Crystal record: Cd6HfO8 (Fm-3m)

Cd6HfO8 was built from Mg6SnO8 (Fm-3m; itself a constructed crystal) by replacing Sn by Hf, then replacing Mg by Cd.

How was it computed?
Our DFT code relaxed the cell in r2SCAN, with our DFT code's soft PAW datasets, plane waves to 500 eV, Gaussian smearing of 0.02 eV. That geometry also served for the hybrid HSE06 (our DFT code). A copy was also relaxed with PBEsol (our DFT code).

Computing times, on virtual CPUs of a shared AMD EPYC server
Method | k-points | One run
r2SCAN (our DFT code) | 5×5×5 | 40 s on 1 CPU
PBEsol (our DFT code) | 5×5×5 | 27 s on 1 CPU
r2SCAN+D3(BJ) (our DFT code) | 5×5×5 | 21 s on 1 CPU
HSE06 (our DFT code) | 3×3×3 | 32 s on 2 CPUs
DD-RSH-CAM (our DFT code) | 3×3×3 | 54 s on 2 CPUs
One run is the wall time to compute the 15-atom cell from scratch, at fixed geometry with those k-points, plus any analysis of its bands, orbitals and charges, which differs between methods. One run of DD-RSH-CAM (our DFT code) leaves out the run for its permittivity.

Where are the atoms?
The crystal is cubic (Fm-3m). Its primitive cell in POSCAR format:
Cd6HfO8
1.0
0 4.6939 4.6939
4.6939 0 4.6939
4.6939 4.6939 0
O Cd Hf
8 6 1
Direct
0.25 0.25 0.25
0.75 0.75 0.75
0.7765 0.2235 0.2235
0.2235 0.7765 0.7765
0.2235 0.7765 0.2235
0.7765 0.2235 0.7765
0.2235 0.2235 0.7765
0.7765 0.7765 0.2235
0.5 0 0
0.5 0 0.5
0 0.5 0.5
0 0.5 0
0.5 0.5 0
0 0 0.5
0 0 0

What does the calculation predict?
Property | Method and value
Band gap (eV) | r2SCAN gives 0.74, HSE06 gives 1.56, PBEsol gives 0.12
Formation energy (eV/atom) | r2SCAN gives −1.698, PBEsol gives −1.497
Volume per atom (Å³) | r2SCAN gives 13.79, PBEsol gives 13.64
Bulk modulus (GPa) | PBEsol gives 126
Harmonic-mean electron mass (m_e) | r2SCAN gives 0.204
Harmonic-mean hole mass (m_e) | r2SCAN gives 0.86

In r2SCAN the gap is direct; the valence edge is mainly O p; the conduction edge is mainly Cd s and O s. The hybrid DD-RSH-CAM in our DFT code disagrees on the band gap, giving 2.48 eV. HLE16 in the program VASP disagrees on the harmonic-mean hole mass, giving 1.20 m_e.

What is known of its stability?
At 0 K, r2SCAN finds no imaginary vibration at the zone centre.